Relaxed structures: Pnnm CaCl2(110) on Fd-3m Si(100)

2 cells of CaCl2(110) on 5 of Si(100), with [001] along [01-3]; the film is strained by +3.6% and −4.2% in the plane and −0.6% along its normal. The learned potential PET-MAD placed the film on the substrate, for up to three pairs of terminations. DFT then relaxed up to 6 Å on each side of the interface, with the rest of the substrate held and the rest of the film rigid, and the same atoms of each slab alone.

The interface (20 Ca, 40 Cl, 10 H and 85 Si atoms), relaxed in r2SCAN+rVV10:
155
Lattice="3.8403 7.6806 0 -7.6806 3.8403 0 0 0 60.48" pbc="T T F"
H -1.918 1.659 7.473
H -5.758 5.5 7.473
H -1.918 5.5 7.473
H 1.923 5.5 7.473
H -1.918 9.34 7.473
H -5.766 3.691 8.623
H -1.926 3.691 8.623
H -5.766 7.531 8.623
H -1.926 7.531 8.623
H 1.915 7.531 8.623
Si -1.921 2.223 8.847
Si -5.761 6.063 8.847
Si -1.92 6.063 8.847
Si 1.92 6.063 8.847
Si -1.921 9.904 8.847
Si -0.001 1.895 10.138
Si -3.842 5.736 10.138
Si -0.001 5.736 10.138
Si -3.842 9.576 10.138
Si -0.001 9.576 10.138
Si -3.84 3.818 11.494
Si 0 3.818 11.494
Si -3.84 7.658 11.494
Si 0 7.658 11.494
Si -3.84 11.498 11.494
Si -5.761 3.842 12.851
Si -1.921 3.842 12.851
Si 1.92 3.842 12.851
Si -1.921 7.683 12.851
Si 1.92 7.683 12.851
Si -1.92 1.92 14.205
Si -5.76 5.76 14.205
Si -1.92 5.76 14.205
Si 1.92 5.76 14.205
Si -1.92 9.601 14.205
Si -3.84 1.92 15.563
Si 0 1.92 15.563
Si -3.84 5.76 15.563
Si 0 5.76 15.563
Si -3.84 9.601 15.563
Si 0 0 16.921
Si -3.84 3.84 16.921
Si 0 3.84 16.921
Si -3.84 7.681 16.921
Si 0 7.681 16.921
Si -5.76 3.84 18.278
Si -1.92 3.84 18.278
Si 1.92 3.84 18.278
Si -1.92 7.681 18.278
Si 1.92 7.681 18.278
Si -1.92 1.92 19.636
Si -5.76 5.76 19.636
Si -1.92 5.76 19.636
Si 1.92 5.76 19.636
Si -1.92 9.601 19.636
Si -3.84 1.92 20.994
Si 0 1.92 20.994
Si -3.84 5.76 20.994
Si 0 5.76 20.994
Si -3.84 9.601 20.994
Si 0 0 22.352
Si -3.84 3.84 22.352
Si 0 3.84 22.352
Si -3.84 7.681 22.352
Si 0 7.681 22.352
Si -5.76 3.84 23.709
Si -1.92 3.84 23.709
Si 1.92 3.84 23.709
Si -1.92 7.681 23.709
Si 1.92 7.681 23.709
Si -1.92 1.92 25.067
Si -5.76 5.76 25.067
Si -1.92 5.76 25.067
Si 1.92 5.76 25.067
Si -1.92 9.601 25.067
Si -0.018 1.862 26.413
Si -3.828 1.987 26.408
Si 0.011 5.805 26.416
Si -3.843 9.534 26.41
Si -3.838 5.756 26.487
Si -0.016 3.826 27.69
Si 0.075 7.775 27.741
Si 3.762 7.582 27.763
Si -3.813 3.838 27.882
Si -3.85 7.676 27.875
Si -5.822 3.716 29.125
Si -1.815 7.811 29.102
Si -1.824 3.744 29.199
Si 1.827 3.939 29.18
Si 1.903 7.636 29.229
Si -6.694 5.733 29.907
Si -1.124 5.802 30.109
Si -1.27 1.844 30.541
Si 1.241 5.758 30.603
Si -2.433 9.592 30.574
Cl -4.298 2.394 31.895
Cl -2.287 6.113 32.065
Cl -5.994 5.859 33.007
Ca -0.893 0.901 33.541
Ca 1.098 4.77 33.585
Ca -1.885 8.448 33.629
Ca -3.752 4.503 33.756
Cl -4.161 9.77 33.823
Cl -1.296 3.508 34.148
Cl 0.522 7.396 34.112
Cl -3.087 6.631 35.328
Cl -4.959 2.781 35.367
Cl -0.52 0.713 36.307
Cl 1.388 4.487 36.32
Cl -2.164 3.88 37.724
Cl -0.244 7.72 37.724
Ca -4.601 2.697 38.045
Ca 0.202 2.701 38.045
Ca -2.68 6.538 38.045
Ca 2.122 6.541 38.045
Cl -5.116 5.356 38.368
Cl -3.196 9.196 38.368
Cl -0.949 0.878 39.785
Cl 0.972 4.718 39.785
Cl -4.244 2.52 40.756
Cl -2.324 6.36 40.756
Cl -5.842 5.719 42.175
Cl -3.922 9.559 42.175
Ca -0.598 0.696 42.496
Ca -3.477 4.54 42.496
Ca 1.322 4.536 42.496
Ca -1.556 8.38 42.496
Cl -1.114 3.354 42.819
Cl 0.806 7.195 42.819
Cl -4.627 2.717 44.236
Cl -2.707 6.557 44.236
Cl -0.242 0.518 45.207
Cl 1.678 4.359 45.207
Cl -1.84 3.717 46.626
Cl 0.08 7.558 46.626
Ca -4.276 2.535 46.947
Ca 0.526 2.538 46.947
Ca -2.356 6.375 46.947
Ca 2.446 6.379 46.947
Cl -4.792 5.194 47.27
Cl -2.872 9.034 47.27
Cl -0.811 0.806 48.621
Cl 1.109 4.646 48.621
Cl -3.925 2.362 49.67
Cl -2.005 6.203 49.67
Cl -5.818 5.707 50.808
Cl -3.898 9.547 50.808
Ca -0.537 0.664 51.266
Ca 1.383 4.504 51.266
Ca -3.428 4.513 51.449
Ca -1.508 8.353 51.449
Cl -0.982 3.288 52.036
Cl 0.938 7.129 52.036
Cl -4.901 2.85 52.978
Cl -2.981 6.69 52.978

The strained slab of Pnnm CaCl2(110) alone (20 Ca and 40 Cl atoms), relaxed in r2SCAN+rVV10:
60
Lattice="3.8403 7.6806 0 -7.6806 3.8403 0 0 0 34.56" pbc="T T F"
Cl -2.356 6.359 6.75
Cl -3.24 2.002 7.067
Cl -5.968 5.512 7.86
Cl -3.844 9.762 7.862
Ca -3.381 4.496 8.383
Ca -1.475 8.298 8.378
Ca -0.981 0.874 8.472
Ca 1.77 4.299 8.668
Cl -0.877 3.578 9.031
Cl 0.759 6.848 9.031
Cl -4.727 2.748 10.131
Cl -3.109 6.74 10.106
Cl -0.462 0.618 11.142
Cl 1.655 4.358 11.314
Cl -2.163 3.865 12.556
Cl -0.242 7.705 12.556
Ca -4.599 2.683 12.877
Ca 0.203 2.686 12.877
Ca -2.679 6.523 12.877
Ca 2.123 6.526 12.877
Cl -5.114 5.341 13.2
Cl -3.194 9.182 13.2
Cl -0.947 0.863 14.616
Cl 0.973 4.704 14.616
Cl -4.242 2.505 15.588
Cl -2.322 6.346 15.588
Cl -5.841 5.704 17.007
Cl -3.921 9.545 17.007
Ca -0.596 0.682 17.328
Ca -3.475 4.525 17.328
Ca 1.324 4.522 17.328
Ca -1.555 8.365 17.328
Cl -1.112 3.34 17.651
Cl 0.808 7.18 17.651
Cl -4.625 2.702 19.067
Cl -2.705 6.543 19.067
Cl -0.24 0.504 20.039
Cl 1.68 4.344 20.039
Cl -1.838 3.703 21.458
Cl 0.082 7.543 21.458
Ca -4.274 2.521 21.779
Ca 0.528 2.524 21.778
Ca -2.354 6.361 21.779
Ca 2.448 6.364 21.778
Cl -4.79 5.179 22.102
Cl -2.87 9.019 22.102
Cl -0.81 0.791 23.453
Cl 1.11 4.632 23.453
Cl -3.924 2.348 24.502
Cl -2.004 6.188 24.502
Cl -5.816 5.693 25.639
Cl -3.896 9.533 25.639
Ca -0.535 0.65 26.098
Ca 1.385 4.49 26.098
Ca -3.426 4.498 26.28
Ca -1.506 8.339 26.28
Cl -0.98 3.274 26.868
Cl 0.94 7.114 26.868
Cl -4.899 2.836 27.81
Cl -2.979 6.676 27.81
